Relaxed structures: amorphous SiO2/HfO2 with an oxide layer of 75% Zr and 25% V

Each slab has the added oxide between SiO2 below and HfO2 above. Learned potentials melted, quenched and relaxed it. DFT then relaxed only its middle, for up to 12 steps.

A slab (Hf24O113Si24V2Zr6), relaxed in r2SCAN:
169
Lattice="10.5 0 0 0 10.5 0 0 0 30" pbc="T T F"
O 6.931 1.698 5.487
O 6.355 4.455 5.717
O 7.755 9.486 5.711
O 8.863 3.273 5.836
O 6.727 7.056 5.986
Si 7.271 3.165 6.131
O 9.401 7.14 6.074
Si 6.895 0.259 6.289
O 0.881 2.665 6.324
O 5.298 10.439 6.291
O 4.234 6.1 6.401
Si 8.002 7.991 6.373
Si 5.842 5.8 6.532
O 1.516 6.285 6.54
O 3.029 1.208 6.909
O 3.01 3.944 6.931
Si 10.006 3.238 6.973
Si 2.876 5.554 7.125
Si 10.464 6.344 7.08
Si 2.219 2.569 7.243
O 10.113 4.796 7.419
Si 4.367 0.51 7.494
O 7.133 3.147 7.744
O 7.339 0.576 7.847
O 8.03 8.326 7.957
O 6.109 5.636 8.119
O 9.803 2.257 8.292
O 5.075 1.674 8.397
O 10.271 7.116 8.504
O 4.183 9.731 8.456
Si 6.678 1.872 8.614
O 2.779 5.827 8.725
O 1.797 2.549 8.823
Si 8.895 7.682 9.162
Si 6.151 6.394 9.542
O 4.99 7.553 9.559
Si 0.406 2.459 9.67
Si 4.143 8.919 9.829
O 7.728 6.746 9.858
O 0.703 4.187 9.977
Si 2.024 5.109 10.029
O 7.13 2.096 10.109
O 9.248 8.835 10.248
O 2.58 9.062 10.357
O 1.165 0.967 10.47
O 5.729 5.367 10.711
O 3.24 4.35 10.812
O 9.844 2.489 10.976
O 1.487 6.306 11.041
O 4.979 9.516 11.117
Si 1.767 10.223 11.252
Si 4.662 4.5 11.53
Si 6.883 2.583 11.605
O 5.348 3.039 11.773
Si 9.565 8.81 11.827
O 7.931 3.717 12.14
O 0.511 9.507 12.083
O 9.693 7.228 12.227
Si 9.523 3.365 12.253
Si 0.49 6.266 12.297
O 2.953 0.003 12.455
O 7.148 1.281 12.492
Si 4.31 9.584 12.586
O 10.448 4.731 12.662
O 8.322 9.435 12.727
O 4.454 5.07 13.032
O 3.792 8.133 13.203
Si 7.196 10.447 13.32
O 1.345 6.896 13.548
O 5.62 9.966 13.541
O 9.806 2.531 13.653
Si 2.699 7.478 14.179
O 2.273 3.625 14.554
Zr 4.155 4.14 14.722
O 7.656 0.399 14.855
Zr 0.345 3.662 14.877
O 5.25 2.487 15.075
O 3.147 6.207 15.117
O 9.801 5.343 15.308
O 2.409 8.643 15.353
O 5.834 5.442 15.618
O 9.425 8.585 15.637
O 0.854 0.302 16.172
Zr 6.149 1.26 16.242
Zr 9.217 10.367 16.223
O 3.769 0.429 16.317
V 2.37 10.049 16.402
Zr 9.377 6.766 16.454
O 0.392 3.144 16.789
O 7.501 2.476 16.87
O 3.822 4.313 16.914
O 7.32 7.164 16.901
Zr 2.589 6.049 17.054
V 5.893 6.174 17.058
O 0.769 7.056 17.119
O 4.337 7.124 17.241
O 7.427 10.102 17.159
O 2.337 9.483 18.115
O 6.171 4.872 18.269
O 9.593 9.722 18.325
O 5.544 2.059 18.514
O 9.19 4.512 18.527
O 2.022 4.638 18.54
Hf 7.481 8.752 18.641
O 2.273 2.031 18.709
Hf 0.408 3.245 18.745
Hf 3.86 3.284 18.65
O 9.217 7.254 18.691
O 5.583 9.79 18.703
O 9.293 1.906 18.77
Hf 7.607 3.166 18.767
O 2.411 7.151 18.927
Hf 0.557 8.303 18.91
O 5.933 7.367 18.993
Hf 4.13 8.406 19.12
O 4.083 4.694 20.084
Hf 9.396 0.517 20.183
Hf 5.698 0.694 20.173
Hf 9.187 5.787 20.22
O 7.638 9.955 20.232
Hf 2.272 0.705 20.263
Hf 2.197 5.705 20.327
Hf 5.915 5.843 20.296
O 0.678 9.885 20.262
O 0.445 4.64 20.439
O 7.494 4.584 20.423
O 3.836 9.927 20.428
O 7.391 1.946 20.536
O 0.512 7.178 20.634
O 0.532 1.916 20.678
O 4.034 1.969 20.667
O 7.603 7.119 20.764
O 4.091 7.17 20.756
O 5.78 6.035 22.349
O 9.283 6.028 22.35
O 2.28 0.784 22.354
O 5.782 0.784 22.354
O 9.278 0.778 22.351
O 2.274 6.033 22.352
O 2.28 3.309 22.543
O 5.78 3.31 22.54
O 9.28 3.304 22.546
O 2.28 8.559 22.543
O 5.779 8.561 22.541
O 9.281 8.555 22.543
Hf 0.53 2.19 22.835
Hf 4.03 2.193 22.835
Hf 7.529 2.191 22.836
Hf 0.529 7.439 22.836
Hf 4.028 7.445 22.832
Hf 7.529 7.442 22.831
Hf 2.279 4.777 23.934
Hf 5.78 4.778 23.931
Hf 9.28 4.776 23.934
Hf 2.28 10.026 23.936
Hf 5.781 10.027 23.934
Hf 9.28 10.024 23.934
O 0.528 0.816 24.306
O 4.03 0.818 24.306
O 7.53 0.818 24.31
O 0.527 6.066 24.311
O 4.028 6.069 24.302
O 7.529 6.069 24.302
O 0.531 3.625 24.361
O 4.03 3.628 24.36
O 7.527 3.628 24.361
O 0.53 8.875 24.362
O 4.031 8.877 24.362
O 7.529 8.876 24.358

A slab (Hf24O113Si24V2Zr6), relaxed in r2SCAN:
169
Lattice="10.5 0 0 0 10.5 0 0 0 30" pbc="T T F"
O 0.493 5.216 5.444
O 2.573 7.153 5.632
O 10.473 7.84 5.887
O 10.097 2.412 6.047
Si 1.056 6.641 6.069
O 5.292 7.533 6.151
O 3.752 9.564 6.184
O 7.954 8.522 6.297
Si 0.107 3.94 6.436
O 7.368 5.939 6.512
Si 3.743 7.962 6.484
O 5.491 1.182 6.65
Si 6.806 7.455 6.767
Si 9.496 8.738 6.839
O 10.063 10.273 6.774
O 2.925 1.389 6.923
Si 4.159 0.345 7.076
O 1.523 3.655 7.14
O 8.011 1.134 7.184
Si 9.605 1.288 7.156
O 6.892 3.44 7.304
O 9.396 4.462 7.374
Si 7.82 4.749 7.537
Si 6.64 1.864 7.581
O 1.114 6.364 7.661
Si 2.595 2.684 7.813
O 3.295 7.754 8.048
O 3.906 3.559 8.133
O 6.683 7.696 8.379
O 9.544 8.254 8.4
O 10.08 1.79 8.65
O 5.128 5.672 8.601
O 4.412 10.347 8.612
Si 2.109 6.927 8.793
O 6.284 1.548 9.147
O 7.615 5.301 9.055
O 2.072 2.208 9.25
Si 4.027 4.717 9.254
Si 6.416 6.373 9.263
O 2.71 5.628 9.545
Si 5.264 0.51 9.821
Si 0.598 2.13 9.846
O 1.229 7.841 9.805
Si 10.101 7.972 9.865
O 0.286 3.595 10.484
O 9.484 6.621 10.53
O 5.996 9.831 10.636
O 4.416 4.079 10.663
O 9.595 9.176 10.818
O 4.538 1.413 10.944
O 6.184 6.615 10.875
O 0.657 1.063 11.066
Si 0.75 3.955 11.997
O 6.887 2.446 12.076
Si 9.519 6.215 12.104
Si 3.89 4.205 12.193
Si 5.986 9.577 12.248
Si 5.402 1.832 12.283
O 2.312 3.825 12.282
O 0.442 5.47 12.384
Si 5.573 6.76 12.428
Si 9.104 9.144 12.362
O 5.037 8.301 12.521
O 4.342 5.694 12.643
O 7.531 9.305 12.637
Si 0.401 1.125 12.663
O 8.437 5.118 12.658
O 10.326 2.747 12.809
O 9.479 7.633 12.947
O 4.559 2.997 13.034
O 5.467 0.386 13.051
O 9.887 10.406 13.062
Zr 8.149 3.038 13.522
O 1.593 1.101 13.747
O 6.594 6.663 13.667
O 7.805 1.351 14.325
O 6.764 4.058 14.632
Hf 7.961 5.802 14.824
O 9.353 4.254 15.073
Zr 1.27 0.714 15.672
O 9.479 7.019 15.709
O 3.119 10.242 15.842
O 9.973 1.677 15.902
O 0.21 9.428 15.941
O 4.661 2.158 16.029
Zr 8.153 0.725 16.095
O 5.96 10.307 16.09
Hf 5.777 3.925 16.434
O 1.347 5.31 16.431
O 4.397 5.328 16.368
V 4.531 0.534 16.452
O 1.79 2.407 16.609
Hf 0.113 3.748 16.597
O 7.202 5.572 16.672
O 7.287 2.325 16.844
V 9.812 8.238 16.785
O 8.281 9.197 16.774
Zr 2.918 5.505 17.638
O 0.683 8.013 18.111
O 3.842 0.428 18.208
O 3.878 3.631 18.182
O 9.219 3.869 18.165
O 3.386 7.534 18.253
O 1.21 0.436 18.382
O 8.92 0.619 18.369
O 8.85 7.464 18.372
O 6.431 4.024 18.532
O 6.483 0.492 18.626
O 1.304 3.984 18.572
O 6.316 7.562 18.576
Zr 2.403 2.238 18.681
Hf 7.507 5.859 18.703
Hf 2.371 9.215 18.721
Hf 7.704 2.276 18.866
Hf 7.61 9.241 18.851
O 3.816 5.644 19.808
Hf 10.263 0.534 19.939
Hf 4.822 7.416 19.94
Hf 5.021 0.466 20.022
Zr 4.91 3.956 19.986
Hf 10.348 4.083 19.979
Hf 10.276 7.43 19.962
O 9.018 5.683 20.069
O 3.813 2.137 20.215
O 3.803 9.249 20.153
O 9.107 9.264 20.175
O 9.155 2.306 20.264
O 1.135 2.178 20.389
O 6.358 2.254 20.448
O 1.001 5.849 20.441
O 6.285 5.761 20.422
O 1.152 9.174 20.386
O 6.323 9.251 20.478
O 5.171 0.497 22.1
O 10.421 0.494 22.096
O 5.171 4.001 22.102
O 10.422 3.996 22.092
O 5.17 7.497 22.103
O 10.42 7.495 22.093
O 2.451 0.494 22.3
O 7.7 0.493 22.287
O 2.452 3.993 22.297
O 7.701 3.994 22.288
O 2.451 7.496 22.298
O 7.697 7.492 22.294
Hf 1.338 2.243 22.582
Hf 6.586 2.243 22.578
Hf 1.338 5.744 22.578
Hf 6.584 5.741 22.585
Hf 1.337 9.243 22.581
Hf 6.586 9.244 22.58
Hf 3.925 0.494 23.688
Hf 9.172 0.491 23.678
Hf 3.923 3.993 23.689
Hf 9.174 3.991 23.677
Hf 3.923 7.494 23.69
Hf 9.175 7.49 23.679
O 10.47 5.741 24.049
O 2.778 2.244 24.113
O 5.221 2.247 24.054
O 8.027 2.241 24.101
O 10.469 2.246 24.052
O 2.778 5.744 24.109
O 5.22 5.744 24.064
O 8.028 5.739 24.107
O 2.779 9.244 24.113
O 5.223 9.246 24.059
O 8.029 9.245 24.102
O 10.47 9.24 24.052

A slab (Hf24O113Si24V2Zr6), relaxed in r2SCAN:
169
Lattice="10.5 0 0 0 10.5 0 0 0 29" pbc="T T F"
O 1.396 0.926 5.091
O 4.021 1.155 5.133
O 2.792 8.955 5.138
O 6.609 2.054 5.286
O 0.823 3.657 5.396
O 9.337 1.757 5.538
Si 2.76 0.124 5.551
O 4.261 6.503 5.588
O 4.731 3.863 5.661
Si 0.438 2.083 5.781
Si 5.057 2.26 5.819
O 1.676 6.366 5.985
Si 2.963 7.455 5.968
O 9.622 5.495 6.197
Si 7.914 2.068 6.291
Si 0.707 5.04 6.335
Si 5.08 5.308 6.386
O 6.716 5.609 6.399
O 8.079 3.522 6.995
Si 8.201 5.135 6.968
O 2.84 0.066 7.17
O 0.707 1.94 7.363
O 5.08 1.998 7.432
O 3.342 8.028 7.446
O 7.493 1.018 7.482
O 5.368 9.921 7.745
O 1.086 4.467 7.847
O 4.499 5.243 7.915
Si 3.788 9.513 7.939
Si 6.01 0.874 8.161
O 8.447 5.785 8.425
Si 0.792 3.009 8.566
Si 3.319 4.667 9.037
O 2.396 5.995 8.982
O 2.407 3.187 9.134
O 10.003 3.001 9.455
O 3.638 9.482 9.561
O 5.917 1.215 9.729
O 10.495 6.994 9.807
Si 8.978 6.333 9.875
Si 1.519 6.521 10.224
O 7.644 3.083 10.498
O 7.838 7.287 10.534
O 0.957 0.817 10.649
O 3.835 4.568 10.63
Si 9.172 3.505 10.751
O 9.143 5.089 10.896
O 2.59 7.52 10.878
O 5.264 7.769 10.946
Si 3.822 8.577 10.916
Si 6.601 1.958 10.978
O 1.356 5.239 11.232
O 9.462 9.716 11.259
O 7.51 0.858 11.694
Si 6.678 7.475 11.687
Si 0.487 10.094 11.679
Si 2.65 4.399 11.76
Si 0.887 1.94 11.888
O 9.991 2.785 11.956
O 2.177 2.859 12.024
O 5.625 2.58 12.109
Si 8.21 10.046 12.188
O 1.135 8.829 12.329
O 3.714 9.449 12.255
O 7.109 8.901 12.476
O 6.725 6.37 12.847
O 0.725 0.701 12.969
O 2.97 4.973 13.241
O 8.717 10.328 13.714
V 6.046 2.699 13.852
Zr 2.462 9.3 13.87
O 3.31 7.391 14.131
O 7.139 3.936 14.185
Si 2.388 6.037 14.306
O 0.828 6.421 14.341
O 6.503 1.146 14.355
O 3.452 0.43 14.451
O 4.68 2.989 14.819
Zr 7.155 6.031 14.831
O 8.387 7.784 14.906
O 0.426 9.32 14.914
Si 9.83 10.473 14.919
O 10.232 1.546 15.103
O 5.864 7.915 15.085
Zr 7.032 9.539 15.052
Zr 10.105 7.184 15.744
Hf 4.254 1.324 15.907
O 1.504 3.71 15.859
O 2.824 5.737 15.86
O 8.921 5.534 16.021
O 5.686 5.603 16.134
Zr 4.243 7.277 16.136
O 2.68 8.871 16.113
O 8.759 10.152 16.127
V 0.809 2.283 16.255
O 5.67 10.347 16.303
O 2.189 1.293 16.531
O 10.438 8.178 17.527
O 10.347 2.848 17.582
O 4.065 3.299 17.573
Hf 2.357 4.691 17.747
O 7.375 3.436 17.796
O 0.492 5.627 17.817
O 4.367 8.432 17.842
Zr 2.217 9.833 17.804
O 7.367 8.637 17.884
O 0.393 0.313 18.015
O 3.981 0.572 17.982
O 3.938 5.953 17.98
Hf 5.733 4.672 18.116
Hf 9.051 4.652 18.093
O 7.42 5.904 18.134
O 7.442 0.653 18.195
Hf 9.076 9.839 18.265
Hf 5.779 9.906 18.399
O 2.044 3.208 19.149
O 2.117 8.428 19.254
Hf 3.861 2.084 19.414
Hf 0.415 7.138 19.359
Hf 0.388 1.894 19.462
Hf 7.411 2.165 19.479
Hf 3.949 7.294 19.529
Hf 7.424 7.343 19.507
O 5.602 3.237 19.628
O 9.185 3.238 19.655
O 9.212 8.434 19.73
O 2.183 5.947 19.846
O 9.257 5.896 19.828
O 5.59 0.745 19.95
O 9.216 0.674 19.931
O 2.181 0.762 19.901
O 5.612 5.926 19.876
O 5.711 8.486 19.901
O 0.415 1.843 21.57
O 3.925 1.843 21.572
O 7.414 1.843 21.573
O 0.419 7.094 21.57
O 3.923 7.092 21.571
O 7.417 7.094 21.571
O 0.419 4.563 21.759
O 3.921 4.562 21.761
O 7.423 4.563 21.763
O 0.415 9.814 21.773
O 3.918 9.813 21.77
O 7.413 9.812 21.772
Hf 2.171 5.677 22.048
Hf 5.671 5.68 22.048
Hf 9.171 5.678 22.049
Hf 2.167 0.425 22.054
Hf 5.666 0.43 22.059
Hf 9.163 0.426 22.056
Hf 0.417 3.09 23.153
Hf 3.919 3.091 23.155
Hf 7.419 3.092 23.157
Hf 0.416 8.337 23.159
Hf 3.917 8.338 23.159
Hf 7.413 8.338 23.16
O 2.167 1.791 23.526
O 5.668 1.795 23.536
O 9.164 1.792 23.529
O 2.167 7.038 23.526
O 5.668 7.04 23.53
O 9.167 7.04 23.528
O 2.168 4.233 23.573
O 5.67 4.238 23.574
O 9.172 4.236 23.579
O 2.167 9.481 23.582
O 5.664 9.484 23.588
O 9.163 9.482 23.584

A slab (Hf24O113Si24V2Zr6), relaxed in r2SCAN:
169
Lattice="10.5 0 0 0 10.5 0 0 0 29" pbc="T T F"
O 1.267 0.123 5.038
O 0.49 7.967 5.143
O 6.557 0.323 5.233
O 2.345 2.781 5.21
O 9.202 10.196 5.279
O 3.813 0.568 5.35
O 9.549 5.747 5.531
O 5.148 8.707 5.639
Si 0.176 9.542 5.61
Si 2.338 1.19 5.668
O 1.743 5.409 5.695
O 7.135 4.186 5.856
O 4.388 4.452 5.923
Si 0.481 6.482 5.928
Si 5.132 10.328 5.895
O 7.004 6.656 5.952
Si 2.765 4.144 6.065
Si 8.097 5.47 6.232
Si 7.849 10.387 6.163
Si 6.256 7.944 6.57
Si 5.749 4.013 6.747
O 7.51 8.94 6.834
O 0.181 9.492 7.224
O 1.971 1.234 7.251
O 5.652 2.505 7.301
O 7.8 0.941 7.425
O 5.297 0.058 7.521
O 0.517 6.892 7.502
O 2.685 3.723 7.636
O 8.501 5.274 7.807
O 5.387 7.601 7.901
Si 6.307 1.23 8.072
O 5.978 4.854 8.137
Si 0.326 8.301 8.293
Si 2.272 2.344 8.381
O 1.887 8.482 8.808
Si 7.287 5.289 8.97
O 0.894 2.58 9.222
O 3.426 1.886 9.435
Si 5.623 7.695 9.498
O 9.797 8.278 9.517
O 6.394 1.129 9.69
O 6.909 6.705 9.703
O 0.181 0.172 9.954
O 4.123 7.357 10.042
Si 2.788 8.274 10.116
O 7.48 4.261 10.207
O 5.987 9.102 10.216
Si 0.403 1.687 10.476
Si 9.773 9.498 10.595
O 3.232 9.769 10.614
O 8.312 10.063 10.668
Si 6.766 10.415 10.739
V 3.21 0.978 10.957
O 1.769 7.613 11.179
O 9.682 2.26 11.327
O 1.674 1.575 11.521
Si 6.93 4.289 11.753
O 5.625 5.256 11.899
O 4.246 1.373 12.086
O 10.332 9.089 12.065
O 6.592 0.282 12.316
O 6.484 2.815 12.253
O 0.807 4.57 12.478
Si 1.186 8.294 12.519
O 8.203 4.702 12.671
O 3.092 5.931 12.816
Zr 9.729 3.482 12.897
Si 4.543 5.267 13.121
O 2.384 9.097 13.219
Si 6.62 1.58 13.294
Si 1.606 5.623 13.379
O 0.755 7.05 13.496
O 4.241 3.782 13.588
O 8.064 1.979 14.027
O 2.31 1.228 14.31
O 5.238 6.186 14.277
O 5.604 1.399 14.591
O 10.108 3.077 14.823
O 0.412 9.854 14.843
Zr 3.735 2.397 14.894
O 1.522 5.205 14.944
Zr 2.393 9.894 15.01
O 7.327 9.948 15.165
O 4.622 8.921 15.258
Si 8.788 2.428 15.48
V 5.264 7.302 15.612
Zr 9.213 9.568 15.636
O 6.791 7.492 16.149
O 9.434 7.581 16.128
Zr 0.721 6.508 16.172
O 2.048 7.944 16.24
O 9.046 1.062 16.339
O 3.426 3.711 16.297
Hf 5.753 10.394 16.279
O 3.754 0.742 16.392
O 8.045 3.523 16.404
O 4.406 6.725 16.961
O 6.473 1.314 17.75
O 9.847 5.674 17.727
O 9.647 9.472 17.789
O 1.863 5.918 17.925
O 4.502 9.447 17.936
Hf 8.395 7.569 17.994
O 7.134 9.294 17.953
O 1.654 2.245 18.113
Hf 2.929 3.981 18.128
O 7.228 5.908 18.148
Hf 8.449 4.252 18.235
Hf 3.11 7.758 18.188
O 1.942 9.492 18.196
Zr 8.449 0.552 18.371
Hf 3.181 0.669 18.487
O 9.201 2.399 18.508
O 4.16 2.483 18.685
O 4.305 4.998 19.103
O 9.854 7.573 19.478
Hf 5.848 2.093 19.579
Hf 0.539 5.839 19.588
Hf 5.852 5.942 19.632
O 4.622 7.603 19.642
Hf 0.509 9.34 19.589
Hf 5.803 9.272 19.58
Hf 0.394 2.371 19.667
O 6.936 3.931 19.827
O 9.879 0.482 19.874
O 9.784 4.281 19.872
O 4.626 0.441 19.958
O 1.802 4.096 20.017
O 1.889 7.576 19.992
O 7.185 7.672 20.029
O 7.193 0.531 20.087
O 1.869 0.621 20.119
O 0.746 2.322 21.714
O 5.992 2.328 21.719
O 0.738 5.826 21.718
O 5.99 5.822 21.704
O 0.739 9.316 21.72
O 5.992 9.317 21.713
O 3.27 2.32 21.913
O 8.519 2.324 21.907
O 3.264 5.821 21.906
O 8.517 5.824 21.917
O 3.267 9.32 21.907
O 8.518 9.325 21.92
Hf 2.155 0.57 22.199
Hf 7.406 0.574 22.203
Hf 2.154 4.071 22.197
Hf 7.403 4.074 22.198
Hf 2.149 7.571 22.201
Hf 7.405 7.573 22.198
Hf 4.738 2.321 23.302
Hf 9.99 2.324 23.296
Hf 4.74 5.821 23.289
Hf 9.988 5.823 23.305
Hf 4.738 9.318 23.295
Hf 9.99 9.322 23.307
O 0.783 0.573 23.669
O 3.592 0.569 23.726
O 6.032 0.571 23.671
O 8.843 0.58 23.731
O 0.783 4.074 23.669
O 3.592 4.072 23.723
O 6.032 4.078 23.67
O 8.841 4.072 23.727
O 0.782 7.574 23.679
O 3.591 7.571 23.722
O 6.031 7.568 23.666
O 8.84 7.574 23.732

A slab (Hf24O113Si24V2Zr6), relaxed in r2SCAN:
169
Lattice="10.5 0 0 0 10.5 0 0 0 30" pbc="T T F"
O 7.506 3.908 5.47
O 10.264 2.8 5.748
O 5.923 6.235 5.66
Si 6.281 4.722 6.231
Si 8.931 3.667 6.256
O 4.933 3.802 6.303
O 3.517 6.931 6.289
O 5.306 8.948 6.302
O 1.143 0.468 6.378
O 2.437 2.69 6.384
Si 5.055 7.336 6.526
O 4.754 1.205 6.596
O 9.44 5.187 6.566
Si 0.943 2.064 6.663
O 1.452 8.335 6.784
Si 3.985 2.627 6.933
O 1.377 5.684 7.109
Si 2.263 7.018 7.292
Si 4.836 10.209 7.26
Si 1.723 9.815 7.363
O 8.547 2.899 7.639
O 6.855 5.044 7.721
O 3.308 9.922 7.688
Si 10.419 5.594 7.787
O 5.298 7.05 8.113
O 0.447 2.175 8.233
O 3.798 2.827 8.537
O 10.167 6.987 8.564
O 5.816 10.239 8.566
Si 6.586 6.3 8.705
Si 9.658 3 8.818
O 7.691 7.498 8.77
O 1.031 9.946 8.784
O 2.628 7.058 8.873
O 10.247 4.505 8.97
Si 9.049 7.541 9.601
O 9.361 9.075 9.973
Si 5.931 0.224 10.127
Si 3.974 2.562 10.116
O 5.338 1.72 10.211
O 9.228 2.452 10.242
Si 0.4 9.488 10.174
O 6.488 5.792 10.254
Si 2.316 7.136 10.432
O 2.734 1.703 10.723
O 1.095 8.133 10.752
O 8.896 6.613 10.908
O 7.326 0.283 10.977
O 4.099 3.932 10.981
O 5.141 9.676 11.036
O 2.133 5.683 11.126
O 3.63 7.723 11.096
O 0.576 0.207 11.2
Si 7.608 5.779 11.462
Si 9.073 3.029 11.75
O 8.047 4.246 11.685
Si 1.973 0.752 11.797
Si 3.241 4.873 11.994
Si 4.067 8.985 11.965
O 2.877 10.015 12.25
O 10.496 3.481 12.376
Si 7.279 0.779 12.54
O 8.453 1.882 12.678
O 5.817 1.38 12.912
O 4.185 5.8 12.927
O 7.194 6.324 12.902
O 1.61 1.534 13.149
O 2.507 3.922 13.07
Si 1.181 3.064 13.384
O 4.534 8.408 13.395
O 7.632 10.231 13.776
Si 4.201 6.963 14.066
Zr 5.211 2.369 14.54
O 6.225 3.964 14.666
Zr 7.368 5.615 14.801
O 0.845 3.223 14.938
O 2.83 6.97 14.941
O 9.003 4.627 15.067
O 5.457 6.738 15.089
V 7.76 0.279 15.47
O 6.226 1.03 15.618
O 9.643 9.625 15.595
O 8.694 1.655 15.668
O 3.594 2.297 15.668
O 8.079 7.411 15.898
Zr 9.695 3.307 16.342
O 0.295 7.461 16.624
V 9.316 8.353 16.575
Hf 2.065 2.95 16.694
Zr 2.324 7.152 16.879
O 7.577 9.819 16.923
O 0.745 4.581 17.032
O 6.952 5.45 17.031
O 3.917 8.476 17.031
O 0.605 1.829 17.148
Zr 5.564 6.995 17.108
O 3.906 5.768 17.227
O 9.062 3.567 18.375
O 1.944 8.694 18.536
O 9.328 8.771 18.483
O 2.527 3.438 18.643
O 5.924 8.583 18.557
Hf 3.954 9.793 18.647
O 2.372 0.644 18.833
O 5.599 0.641 18.816
O 5.613 3.609 18.803
O 9.173 0.759 18.906
O 2.066 6.118 18.851
O 9.148 6.066 18.896
Hf 7.381 4.839 18.954
Zr 0.326 4.885 19.006
O 5.656 6.129 19.045
Hf 7.421 10.109 18.967
Hf 0.479 10.176 19.066
Hf 3.979 4.824 19.203
Hf 2.327 2.138 20.318
Hf 5.645 2.171 20.3
Hf 9.16 2.249 20.271
O 0.423 3.36 20.314
Hf 2.114 7.526 20.329
Hf 9.21 7.51 20.315
O 3.938 8.652 20.267
O 7.51 3.394 20.44
Hf 5.781 7.571 20.409
O 7.528 8.721 20.485
O 0.397 8.752 20.536
O 0.519 0.883 20.731
O 7.386 0.894 20.733
O 3.932 3.411 20.697
O 3.961 0.905 20.82
O 0.428 6.197 20.776
O 3.851 6.178 20.787
O 7.434 6.179 20.763
O 2.186 2.06 22.447
O 5.686 2.064 22.447
O 9.187 2.059 22.449
O 2.185 7.307 22.431
O 5.682 7.311 22.431
O 9.188 7.308 22.435
O 2.186 4.778 22.632
O 5.687 4.782 22.634
O 9.19 4.778 22.63
O 2.185 10.033 22.639
O 5.687 10.036 22.642
O 9.185 10.032 22.638
Hf 0.436 0.647 22.93
Hf 3.936 0.646 22.93
Hf 7.437 0.648 22.932
Hf 0.438 5.895 22.913
Hf 3.936 5.894 22.913
Hf 7.439 5.894 22.911
Hf 2.186 3.31 24.03
Hf 5.688 3.312 24.029
Hf 9.188 3.312 24.029
Hf 2.185 8.553 24.02
Hf 5.685 8.554 24.02
Hf 9.185 8.556 24.022
O 0.439 2.013 24.406
O 3.937 2.012 24.405
O 7.437 2.015 24.406
O 0.436 4.457 24.448
O 3.935 4.455 24.446
O 7.439 4.457 24.444
O 0.439 7.258 24.39
O 3.934 7.257 24.388
O 7.434 7.26 24.384
O 3.934 9.698 24.45
O 0.434 9.7 24.452
O 7.436 9.7 24.453
